Relaxed structures from a DFT study of an O vacancy holding one H in amorphous In-Zn oxide (In:Zn = 2:1)

They can include metastable forms and reference structures, such as a clean host or a free molecule. Learned potentials proposed many of the starting structures, and made any amorphous part.

A periodic cell (HIn48O95Zn24, charge +1), relaxed in r2SCAN:
168
Lattice="13.0218 0 0 0 13.0218 0 0 0 13.0218" pbc="T T T"
O 3.694 4.805 0.211
O 2.672 1.124 0.308
In 13.003 7.617 0.337
O 2.192 7.706 0.409
O 5.122 2.005 0.584
O 10.857 8.019 0.636
O 2.471 10.984 0.607
Zn 12.837 4.695 0.837
Zn 9.819 6.32 0.813
Zn 3.253 9.309 0.919
O 0.331 12.891 0.905
In 7.002 2.72 0.951
In 5.764 5.886 0.977
Zn 7.198 8.804 0.971
In 3.249 2.982 1.113
O 10.843 4.362 1.093
O 6.466 12.292 1.143
O 0.98 3.249 1.255
O 5.197 9.411 1.28
O 7.675 6.931 1.391
O 10.158 0.1 1.486
O 11.618 10.47 1.454
In 8.459 11.835 1.484
In 2.35 12.639 1.821
O 0.327 6.362 2.014
O 8.511 9.844 2.152
In 2.415 6.816 2.334
In 12.081 12.231 2.387
O 6.227 4.337 2.494
H 10.147 6.327 2.522
In 10.563 8.996 2.464
O 4.494 6.656 2.594
O 7.607 1.809 2.735
O 2.676 8.918 2.923
O 3.082 3.878 2.977
In 10.533 4.241 3.142
In 5.815 12.658 3.128
O 3.761 0.107 3.192
Zn 9.409 0.903 3.197
In 4.833 8.809 3.296
O 1.028 11.74 3.341
In 8.265 6.745 3.468
O 12.339 8.662 3.669
O 8.051 12.319 3.72
O 0.986 1.47 3.795
In 4.643 4.867 3.824
In 1.257 3.529 3.859
O 5.721 10.653 3.878
O 10.41 2.393 4.037
O 8.71 4.812 4.007
O 6.776 8.091 3.955
O 11.175 12.928 4.037
O 12.386 4.581 4.084
In 12.842 6.663 4.112
O 9.553 8.288 4.141
In 1.115 9.848 4.14
In 7.287 3.285 4.167
O 1.899 6.319 4.288
In 7.889 10.089 4.264
Zn 12.229 1.493 4.472
Zn 2.277 0.077 4.617
O 5.399 3.394 5.26
O 5.719 12.951 5.277
O 4.809 6.109 5.49
O 4.366 8.785 5.458
O 9.597 10.603 5.516
Zn 7.658 0.131 5.6
In 11.076 8.88 5.612
O 8.044 2.099 5.715
Zn 11.09 11.88 5.654
O 1.513 4.124 5.844
O 12.462 10.499 5.774
In 4.81 10.926 5.828
Zn 4.873 1.563 5.908
O 11.651 6.759 5.875
In 2.884 7.274 5.873
O 1.363 8.676 5.863
O 2.703 11.44 5.89
In 6.227 7.79 5.989
O 2.988 1.192 6.101
In 10.115 2.38 6.226
O 12.282 2.445 6.23
O 6.922 9.844 6.286
In 12.568 4.625 6.548
O 7.899 6.619 6.475
O 10.74 0.347 6.783
Zn 2.067 2.664 6.907
Zn 9.849 6.468 6.867
O 10.45 4.439 6.954
In 4.81 4.714 7.045
In 1.102 10.353 7.173
O 9.923 8.588 7.392
In 8.596 10.459 7.413
O 7.997 12.567 7.431
Zn 2.77 12.815 7.447
Zn 12.689 0.976 7.459
Zn 7.328 2.66 7.543
O 5.8 1.478 7.691
O 3.167 6.178 7.661
O 0.846 12.432 7.825
O 4.871 11.141 7.978
O 3.622 3.374 8.065
O 6.566 4.396 8.112
O 5.663 7.658 8.076
O 9.14 2.246 8.198
O 0.363 5.184 8.375
O 1.125 2.174 8.544
In 7.314 6.328 8.505
O 2.437 9.403 8.64
Zn 5.824 9.511 8.639
In 9.758 0.182 8.659
In 6.239 12.645 8.69
O 9.415 6.197 8.943
O 12.7 10.203 8.87
In 9.734 4.118 8.961
O 9.886 11.031 9.014
In 2.277 4.622 9.134
In 3.646 7.577 9.129
In 10.936 9.126 9.1
O 3.543 0.057 9.211
Zn 4.803 2.141 9.186
O 11.711 0.82 9.277
O 7.182 10.699 9.252
In 12.958 12.183 9.78
Zn 2.347 1.416 9.938
O 12.167 7.667 9.923
In 3.568 11 9.93
In 12.709 2.498 10.146
In 0.865 8.952 10.153
O 4.638 9.086 10.243
O 11.287 4.06 10.334
O 3.958 5.43 10.285
In 12.742 5.709 10.319
O 6.194 0.96 10.4
O 1.94 7.173 10.442
O 7.286 6.903 10.538
O 9.002 0.145 10.648
O 8.47 3.606 10.568
O 1.585 11.022 10.681
O 1.097 3.997 10.783
Zn 9.342 7.121 10.755
In 8.446 10.799 10.847
Zn 7.87 1.768 10.938
O 3.865 2.417 10.875
O 9.774 9.014 10.918
O 0.869 0.844 11.036
Zn 7.584 5.156 11.394
Zn 6.059 8.239 11.364
Zn 4.671 4.07 11.569
O 4.616 11.774 11.64
O 11.859 11.773 11.635
In 4.625 0.763 12.014
In 3.134 6.444 12.013
O 9.399 5.699 12.101
O 11.594 2.008 12.19
In 10.12 3.633 12.199
O 13.018 9.308 12.177
O 7.06 9.701 12.219
In 10.349 0.272 12.33
O 12.686 5.883 12.371
In 10.953 9.908 12.483
O 6.382 4.337 12.609
O 5.023 7.161 12.552
In 0.743 11.273 12.575
O 9.347 11.325 12.644
O 8.664 2.108 12.797
In 0.586 1.696 12.949
Zn 5.623 10.89 13.012

A periodic cell (HIn48O95Zn24, charge +1), relaxed in HSE06:
168
Lattice="13.0218 0 0 0 13.0218 0 0 0 13.0218" pbc="T T T"
O 3.671 4.807 0.21
O 2.657 1.125 0.334
In -0.001 7.61 0.318
O 2.199 7.707 0.421
O 5.107 2.024 0.555
O 10.882 8.019 0.638
O 2.446 10.98 0.618
Zn 12.833 4.701 0.837
Zn 9.862 6.307 0.792
In 6.979 2.733 0.949
Zn 3.253 9.32 0.946
O 0.318 12.874 0.904
In 5.76 5.891 0.987
Zn 7.19 8.81 0.983
In 3.223 2.99 1.109
O 10.84 4.351 1.089
O 0.975 3.243 1.214
O 6.482 12.274 1.169
O 5.196 9.423 1.307
O 7.655 6.936 1.398
O 10.148 0.084 1.464
O 11.586 10.466 1.465
In 8.47 11.817 1.484
In 2.335 12.629 1.821
O 0.338 6.377 2.003
O 8.518 9.843 2.17
In 2.409 6.844 2.348
In 12.081 12.212 2.386
O 6.203 4.345 2.498
H 10.162 6.328 2.523
In 10.572 8.975 2.465
O 4.478 6.65 2.599
O 7.648 1.873 2.716
O 2.688 8.922 2.942
O 3.07 3.854 2.988
In 10.526 4.229 3.132
In 5.803 12.598 3.136
O 3.76 0.059 3.177
Zn 9.41 0.923 3.162
In 4.844 8.794 3.31
O 1.016 11.715 3.33
In 8.272 6.755 3.443
O 12.347 8.646 3.675
O 8.038 12.323 3.711
O 0.983 1.472 3.804
In 4.629 4.858 3.819
In 1.255 3.516 3.879
O 5.727 10.628 3.911
O 10.41 2.397 4.04
O 12.391 4.571 4.029
O 8.707 4.825 3.977
O 6.787 8.083 3.973
O 11.181 12.924 4.019
In 12.832 6.641 4.095
O 9.573 8.271 4.131
In 1.105 9.837 4.14
In 7.29 3.303 4.16
O 1.885 6.352 4.294
In 7.889 10.087 4.271
Zn 12.22 1.49 4.476
Zn 2.306 0.086 4.617
O 5.408 3.402 5.252
O 5.712 12.945 5.265
O 4.793 6.098 5.485
O 4.382 8.776 5.466
O 9.589 10.582 5.511
Zn 7.647 0.145 5.594
In 11.082 8.862 5.608
Zn 11.076 11.871 5.636
O 8.049 2.116 5.705
O 1.479 4.131 5.845
O 12.45 10.479 5.783
In 4.807 10.92 5.844
Zn 4.877 1.564 5.902
O 11.662 6.738 5.86
In 2.887 7.286 5.87
O 1.401 8.716 5.87
O 2.722 11.457 5.904
In 6.233 7.787 5.998
O 2.988 1.216 6.106
In 10.114 2.376 6.228
O 12.267 2.45 6.232
O 6.939 9.832 6.301
O 7.893 6.627 6.502
In 12.56 4.626 6.566
O 10.742 0.342 6.782
Zn 2.06 2.683 6.921
Zn 9.846 6.464 6.882
O 10.456 4.431 6.968
In 4.804 4.722 7.038
In 1.098 10.364 7.175
O 9.959 8.587 7.394
In 8.609 10.459 7.408
O 8.009 12.563 7.426
Zn 2.757 12.83 7.445
Zn 12.674 0.975 7.47
Zn 7.326 2.67 7.532
O 5.805 1.474 7.689
O 3.176 6.219 7.666
O 0.837 12.419 7.827
O 4.893 11.168 7.98
O 3.606 3.409 8.069
O 6.551 4.408 8.096
O 5.67 7.669 8.081
O 9.143 2.243 8.189
O 0.371 5.204 8.371
O 1.099 2.155 8.537
In 7.303 6.323 8.511
O 2.438 9.439 8.646
Zn 5.837 9.531 8.632
In 9.765 0.176 8.655
In 6.269 12.648 8.683
O 9.4 6.175 8.945
O 12.707 10.205 8.883
In 9.733 4.106 8.966
O 9.886 11.02 9.005
In 2.285 4.674 9.14
In 3.646 7.623 9.12
In 10.954 9.125 9.101
O 3.519 0.058 9.217
Zn 4.787 2.124 9.169
O 11.711 0.804 9.289
O 7.201 10.71 9.259
In 12.966 12.182 9.783
Zn 2.33 1.43 9.94
O 12.194 7.664 9.908
In 3.569 11.019 9.938
In 12.708 2.492 10.146
In 0.872 8.961 10.154
O 4.649 9.112 10.231
O 11.286 4.041 10.33
O 3.946 5.437 10.302
In 12.721 5.696 10.309
O 6.199 0.938 10.392
O 7.284 6.89 10.534
O 1.989 7.228 10.456
O 9.028 0.143 10.648
O 8.47 3.596 10.558
O 1.086 4.005 10.742
Zn 9.327 7.112 10.749
O 1.585 11.031 10.687
In 8.461 10.774 10.844
Zn 7.876 1.751 10.944
O 3.869 2.407 10.865
O 9.796 9.006 10.914
O 0.855 0.859 11.044
Zn 7.59 5.14 11.402
Zn 6.056 8.235 11.361
Zn 4.647 4.07 11.585
O 11.868 11.761 11.638
O 4.591 11.79 11.662
In 4.622 0.772 12.002
In 3.154 6.465 12.021
O 9.407 5.68 12.094
O 11.578 1.992 12.195
In 10.107 3.611 12.2
O 13.018 9.307 12.181
O 7.061 9.699 12.22
In 10.365 0.244 12.318
O 12.699 5.886 12.356
In 10.96 9.9 12.49
O 6.371 4.355 12.621
O 5.029 7.166 12.569
In 0.744 11.264 12.572
O 9.351 11.306 12.634
O 8.634 2.134 12.8
In 0.572 1.675 12.959
Zn 5.635 10.897 13.01

A periodic cell (In48O96Zn24), relaxed in r2SCAN:
168
Lattice="13.0218 0 0 0 13.0218 0 0 0 13.0218" pbc="T T T"
Zn 5.637 10.872 0.002
O 3.703 4.783 0.188
O 2.677 1.083 0.314
In 0.037 7.609 0.274
O 2.218 7.682 0.416
O 10.934 8.046 0.528
O 5.113 1.977 0.587
O 2.492 10.973 0.613
Zn 10.195 6.22 0.734
Zn 12.869 4.653 0.78
Zn 3.256 9.291 0.943
O 0.333 12.854 0.925
In 6.993 2.688 0.952
In 5.773 5.862 0.99
Zn 7.197 8.761 0.967
In 3.241 2.97 1.1
O 10.897 4.23 1.067
O 6.496 12.262 1.148
O 1.014 3.223 1.184
O 5.193 9.397 1.284
O 7.602 6.913 1.422
O 10.164 0.077 1.487
O 11.56 10.429 1.486
In 8.49 11.776 1.496
In 2.36 12.617 1.844
O 0.354 6.305 1.925
O 8.515 9.785 2.125
In 2.392 6.785 2.37
In 10.553 8.842 2.444
In 12.077 12.167 2.403
O 6.183 4.252 2.463
O 4.474 6.625 2.602
O 7.589 1.754 2.733
O 10.454 6.442 2.704
O 3.055 3.929 2.947
O 2.688 8.893 2.93
In 10.513 4.273 3.131
In 5.849 12.63 3.132
O 3.787 0.082 3.203
Zn 9.425 0.898 3.183
In 4.864 8.766 3.298
In 8.368 6.752 3.43
O 1.041 11.715 3.357
O 12.336 8.681 3.672
O 8.079 12.282 3.716
O 1.025 1.489 3.801
In 4.661 4.835 3.817
In 1.288 3.553 3.92
In 12.595 6.61 3.925
O 5.75 10.62 3.883
O 10.406 2.401 4.023
O 8.649 4.781 3.99
O 6.789 8.033 3.969
O 11.205 12.945 4.035
O 12.398 4.505 4.111
In 1.113 9.802 4.136
In 7.282 3.245 4.155
O 9.486 8.43 4.229
O 1.729 6.355 4.289
In 7.926 10.05 4.28
Zn 12.245 1.525 4.436
Zn 2.297 0.074 4.626
O 5.4 3.369 5.26
O 5.75 12.924 5.282
O 4.768 6.078 5.483
O 4.364 8.745 5.455
Zn 7.697 0.094 5.598
In 11.081 8.908 5.619
O 9.589 10.682 5.582
O 8.054 2.071 5.709
Zn 11.107 11.906 5.659
O 11.617 6.759 5.847
In 2.828 7.235 5.842
O 12.469 10.516 5.78
In 4.831 10.888 5.827
Zn 4.896 1.532 5.905
O 1.569 4.151 5.89
O 1.401 8.724 5.899
O 2.743 11.46 5.908
In 6.229 7.749 5.983
O 3.005 1.201 6.105
In 10.132 2.394 6.208
O 12.314 2.459 6.214
O 6.916 9.813 6.315
In 12.58 4.668 6.506
O 7.901 6.6 6.516
O 10.753 0.374 6.787
Zn 2.08 2.659 6.925
O 10.46 4.436 6.948
Zn 9.852 6.477 6.859
In 4.802 4.703 7.047
In 1.121 10.382 7.171
Zn 12.697 0.994 7.45
O 9.931 8.597 7.401
In 8.594 10.458 7.435
Zn 2.803 12.816 7.448
Zn 7.334 2.647 7.527
O 7.999 12.571 7.453
O 5.802 1.472 7.696
O 3.151 6.179 7.658
O 0.864 12.454 7.821
O 4.883 11.128 7.983
O 3.627 3.373 8.089
O 6.56 4.378 8.113
O 5.665 7.627 8.078
O 9.144 2.249 8.188
O 0.349 5.193 8.359
In 7.322 6.306 8.529
O 1.139 2.181 8.56
O 2.455 9.411 8.647
Zn 5.844 9.49 8.615
In 9.765 0.19 8.657
In 6.24 12.641 8.696
O 12.714 10.217 8.866
In 9.736 4.115 8.95
O 9.433 6.194 8.957
O 9.897 11.04 9.032
In 2.268 4.64 9.125
In 3.655 7.575 9.117
In 10.949 9.134 9.102
O 3.569 0.053 9.213
Zn 4.82 2.148 9.196
O 11.724 0.824 9.27
O 7.186 10.686 9.258
In 12.965 12.19 9.772
Zn 2.364 1.407 9.931
O 12.195 7.679 9.909
In 3.596 10.986 9.922
In 0.89 8.962 10.139
In 12.723 2.497 10.152
O 4.66 9.071 10.235
O 11.288 4.037 10.321
O 3.969 5.425 10.272
In 12.714 5.707 10.3
O 6.19 0.957 10.403
O 1.955 7.177 10.453
O 9.006 0.153 10.641
O 8.473 3.599 10.566
O 7.305 6.889 10.554
O 1.611 11.048 10.66
O 1.087 4.034 10.779
Zn 9.358 7.114 10.78
In 8.454 10.777 10.849
Zn 7.867 1.763 10.933
O 3.864 2.405 10.884
O 9.789 9.009 10.912
O 0.887 0.837 11.032
Zn 7.61 5.153 11.436
Zn 6.072 8.228 11.364
Zn 4.683 4.061 11.558
O 4.635 11.755 11.639
O 11.881 11.777 11.638
In 4.616 0.742 12.017
In 3.169 6.441 12.009
O 9.429 5.675 12.11
O 11.601 1.973 12.165
In 10.119 3.592 12.182
O 0.05 9.328 12.155
O 7.069 9.688 12.219
In 10.337 0.26 12.334
O 12.553 5.878 12.355
In 10.984 9.92 12.483
O 6.386 4.308 12.603
O 5.048 7.14 12.551
In 0.786 11.286 12.556
O 9.358 11.321 12.631
O 8.658 2.081 12.795
In 0.581 1.646 12.953

A periodic cell (HIn48O95Zn24, charge +1), relaxed in r2SCAN:
168
Lattice="13.0218 0 0 0 13.0218 0 0 0 13.0218" pbc="T T T"
O 2.848 1.068 0.339
O 3.812 4.811 0.289
In 12.873 7.53 0.345
O 2.127 7.658 0.407
O 5.373 2.145 0.594
Zn 9.384 6.354 0.616
O 2.46 10.914 0.596
O 10.713 7.898 0.689
In 7.363 2.919 0.909
Zn 0.041 4.637 0.885
Zn 3.263 9.24 0.863
O 0.381 12.882 0.906
In 5.738 5.957 1.005
Zn 7.194 8.896 1.002
O 9.336 4.352 1.147
O 6.446 12.303 1.144
In 3.43 2.931 1.19
O 1.253 3.222 1.19
O 5.191 9.434 1.292
O 7.677 7.029 1.391
O 11.62 10.418 1.442
O 10.178 0.095 1.502
In 8.451 11.88 1.464
H 11.772 3.785 1.572
In 2.388 12.569 1.808
O 0.299 6.332 2.033
O 8.518 9.897 2.208
In 2.361 6.882 2.372
In 12.086 12.212 2.362
In 10.531 8.977 2.479
O 4.439 6.714 2.611
O 7.684 1.963 2.73
O 6.45 4.789 2.786
In 10.567 4.066 2.944
O 2.643 8.955 2.917
O 3.191 3.79 3.076
In 5.788 12.728 3.116
O 3.745 0.164 3.182
Zn 9.416 0.894 3.22
In 4.784 8.848 3.302
O 1.027 11.734 3.332
In 8.08 6.603 3.516
O 12.36 8.636 3.67
O 8.006 12.4 3.708
O 0.995 1.504 3.817
In 1.317 3.552 3.94
In 4.654 4.939 3.883
O 6.773 8.16 3.939
O 5.651 10.715 3.862
O 9.743 7.831 3.977
O 11.206 12.876 4.037
O 10.44 2.335 4.064
O 12.386 4.541 4.143
O 8.973 4.843 4.087
In 12.791 6.614 4.137
In 7.404 3.402 4.208
In 1.086 9.851 4.162
In 7.767 10.19 4.23
O 1.876 6.304 4.308
Zn 12.244 1.459 4.489
Zn 2.271 0.125 4.615
O 5.456 3.446 5.294
O 5.691 12.997 5.268
O 9.583 10.46 5.351
O 4.332 8.82 5.454
Zn 7.615 0.202 5.601
O 4.774 6.156 5.553
In 11.048 8.789 5.567
Zn 11.061 11.812 5.628
O 8.062 2.14 5.731
O 12.419 10.437 5.811
In 4.762 10.968 5.829
Zn 4.874 1.626 5.909
O 1.557 4.142 5.919
In 2.861 7.269 5.911
O 1.37 8.684 5.884
O 2.668 11.471 5.886
O 11.691 6.731 5.956
In 6.192 7.844 5.976
O 2.996 1.215 6.121
In 10.144 2.364 6.232
O 12.316 2.415 6.266
O 6.893 9.891 6.253
O 7.856 6.604 6.364
In 12.577 4.605 6.574
Zn 9.817 6.368 6.749
O 10.756 0.304 6.753
Zn 2.076 2.664 6.977
O 10.455 4.394 6.966
In 4.802 4.715 7.077
In 1.088 10.342 7.195
In 8.603 10.437 7.348
O 9.883 8.582 7.357
O 8.007 12.543 7.375
Zn 12.705 0.952 7.486
Zn 2.76 12.831 7.459
Zn 7.337 2.675 7.555
O 5.811 1.486 7.695
O 3.161 6.184 7.715
O 0.847 12.407 7.858
O 4.858 11.151 7.972
O 3.637 3.378 8.126
O 6.578 4.413 8.118
O 5.659 7.692 8.061
O 9.144 2.212 8.211
O 0.356 5.152 8.421
In 7.306 6.357 8.438
In 9.784 0.147 8.619
O 1.152 2.152 8.605
O 2.426 9.393 8.669
Zn 5.809 9.534 8.652
In 6.253 12.634 8.655
O 9.387 6.182 8.829
O 12.714 10.177 8.903
O 9.912 11.013 8.914
In 9.715 4.104 8.964
In 10.946 9.12 9.041
O 3.538 0.053 9.219
Zn 4.832 2.125 9.22
In 2.284 4.636 9.189
In 3.641 7.596 9.165
O 7.201 10.697 9.219
O 11.724 0.796 9.298
In 12.975 12.167 9.82
Zn 2.401 1.425 10.001
O 12.119 7.631 9.956
In 3.556 11.026 9.973
In 12.722 2.478 10.184
In 0.848 8.911 10.182
O 11.273 4.01 10.324
O 3.983 5.416 10.347
O 4.639 9.111 10.258
O 6.222 0.92 10.379
In 12.701 5.668 10.359
O 7.29 6.958 10.474
O 1.931 7.14 10.474
O 9.027 0.058 10.594
O 8.435 3.588 10.566
Zn 9.381 7.183 10.585
O 1.569 10.974 10.731
O 1.1 4.001 10.836
In 8.455 10.845 10.821
Zn 7.908 1.71 10.86
O 3.943 2.413 10.935
O 9.774 9.064 10.874
O 0.903 0.831 11.062
Zn 7.619 5.214 11.313
Zn 6.077 8.258 11.363
Zn 4.758 4.064 11.638
O 4.626 11.812 11.66
O 11.855 11.759 11.663
O 9.505 5.751 11.846
In 4.769 0.795 12.111
In 3.143 6.41 12.052
In 10.096 3.657 12.203
O 12.948 9.234 12.206
O 7.069 9.728 12.222
In 10.358 0.308 12.326
O 11.652 2.06 12.259
O 12.556 5.744 12.446
In 10.901 9.879 12.492
O 4.997 7.237 12.574
In 0.702 11.198 12.621
O 8.765 1.93 12.665
O 6.494 4.47 12.657
O 9.341 11.333 12.652
In 0.713 1.683 12.958
Zn 5.606 10.891 13.005

A periodic cell (HIn48O95Zn24, charge +1), relaxed in HSE06:
168
Lattice="13.0218 0 0 0 13.0218 0 0 0 13.0218" pbc="T T T"
O 2.816 1.065 0.346
O 3.801 4.813 0.278
In 12.902 7.529 0.337
O 2.155 7.654 0.425
O 5.316 2.122 0.561
Zn 9.403 6.347 0.624
O 2.429 10.919 0.615
O 10.739 7.905 0.698
In 7.276 2.882 0.912
Zn 0.025 4.648 0.888
Zn 3.249 9.263 0.911
O 0.364 12.876 0.909
In 5.745 5.91 1.012
Zn 7.184 8.867 1.025
O 1.243 3.22 1.117
O 9.408 4.374 1.143
In 3.391 2.944 1.171
O 6.473 12.266 1.182
O 5.19 9.432 1.314
O 7.685 6.998 1.444
O 10.167 0.071 1.494
O 11.604 10.428 1.451
In 8.467 11.842 1.477
H 11.797 3.731 1.591
In 2.372 12.575 1.806
O 0.318 6.347 2.029
O 8.534 9.876 2.239
In 2.38 6.876 2.381
In 12.091 12.203 2.367
In 10.563 8.975 2.481
O 4.456 6.695 2.623
O 7.7 1.948 2.709
O 6.323 4.573 2.654
In 10.559 4.06 2.937
O 2.668 8.943 2.938
O 3.125 3.822 3.051
In 5.781 12.674 3.125
O 3.748 0.12 3.171
Zn 9.418 0.901 3.194
In 4.805 8.827 3.313
O 1.024 11.718 3.326
In 8.153 6.67 3.558
O 12.388 8.643 3.679
O 8.008 12.381 3.72
O 0.987 1.514 3.824
In 4.638 4.902 3.863
O 5.659 10.688 3.894
In 1.288 3.55 3.958
O 8.901 4.84 4.019
O 9.821 7.827 3.984
O 6.798 8.161 3.963
O 11.214 12.879 4.024
O 10.427 2.346 4.063
O 12.374 4.557 4.113
In 12.795 6.616 4.127
In 7.374 3.379 4.165
In 1.104 9.848 4.162
O 1.868 6.346 4.315
In 7.777 10.205 4.253
Zn 12.231 1.466 4.496
Zn 2.294 0.138 4.613
O 5.447 3.441 5.279
O 5.69 12.99 5.256
O 9.594 10.443 5.367
O 4.774 6.136 5.527
O 4.355 8.81 5.458
Zn 7.611 0.213 5.601
In 11.088 8.795 5.582
Zn 11.059 11.817 5.621
O 8.059 2.158 5.709
O 12.426 10.44 5.824
In 4.762 10.964 5.842
Zn 4.872 1.616 5.907
O 1.521 4.155 5.916
In 2.873 7.282 5.899
O 1.418 8.73 5.894
O 2.69 11.487 5.899
O 11.72 6.734 5.953
In 6.199 7.844 5.986
O 2.989 1.236 6.126
In 10.136 2.377 6.229
O 12.295 2.431 6.264
O 6.921 9.882 6.271
O 7.873 6.638 6.376
In 12.569 4.621 6.589
O 10.749 0.315 6.751
Zn 9.843 6.401 6.802
Zn 2.065 2.687 6.984
O 10.46 4.402 6.979
In 4.791 4.723 7.061
In 1.091 10.36 7.202
O 9.935 8.583 7.369
In 8.626 10.434 7.352
O 8.02 12.539 7.374
Zn 12.685 0.961 7.495
Zn 7.329 2.69 7.529
Zn 2.742 12.845 7.459
O 5.817 1.482 7.69
O 3.179 6.229 7.709
O 0.833 12.403 7.862
O 4.888 11.18 7.97
O 3.618 3.413 8.123
O 6.566 4.434 8.082
O 5.672 7.706 8.059
O 9.141 2.22 8.193
O 0.368 5.189 8.416
In 7.301 6.356 8.429
In 9.785 0.15 8.617
O 1.114 2.141 8.588
Zn 5.827 9.557 8.648
In 6.287 12.637 8.65
O 2.437 9.443 8.678
O 9.373 6.167 8.837
O 12.726 10.181 8.918
O 9.921 11.011 8.908
In 9.713 4.096 8.968
In 3.641 7.65 9.143
In 10.97 9.126 9.057
O 3.507 0.052 9.228
Zn 4.804 2.098 9.197
In 2.288 4.685 9.194
O 7.226 10.707 9.232
O 11.714 0.788 9.306
In 12.972 12.171 9.823
O 12.158 7.637 9.948
Zn 2.364 1.44 9.989
In 3.554 11.04 9.982
In 12.705 2.478 10.181
In 0.861 8.928 10.191
O 4.656 9.132 10.247
O 11.263 4.007 10.325
O 6.211 0.9 10.368
O 3.965 5.416 10.359
In 12.679 5.659 10.351
O 7.283 6.944 10.456
O 2.002 7.215 10.489
O 9.037 0.054 10.595
O 8.441 3.573 10.558
Zn 9.35 7.182 10.592
O 1.567 10.989 10.74
O 1.079 4.004 10.787
In 8.475 10.833 10.823
Zn 7.894 1.694 10.872
O 3.925 2.399 10.912
O 9.796 9.063 10.874
O 0.874 0.846 11.062
Zn 7.614 5.197 11.311
Zn 6.084 8.255 11.36
Zn 4.725 4.055 11.635
O 4.606 11.81 11.683
O 11.857 11.754 11.668
O 9.486 5.748 11.848
In 4.714 0.791 12.083
In 3.188 6.445 12.056
In 10.06 3.642 12.21
O 12.954 9.239 12.221
O 7.083 9.713 12.238
In 10.342 0.3 12.33
O 11.614 2.046 12.254
O 12.591 5.765 12.429
In 10.913 9.877 12.5
O 6.485 4.439 12.64
O 5.05 7.21 12.591
In 0.698 11.203 12.617
O 8.723 1.94 12.681
O 9.345 11.318 12.65
In 0.676 1.666 12.957
Zn 5.631 10.891 13.008
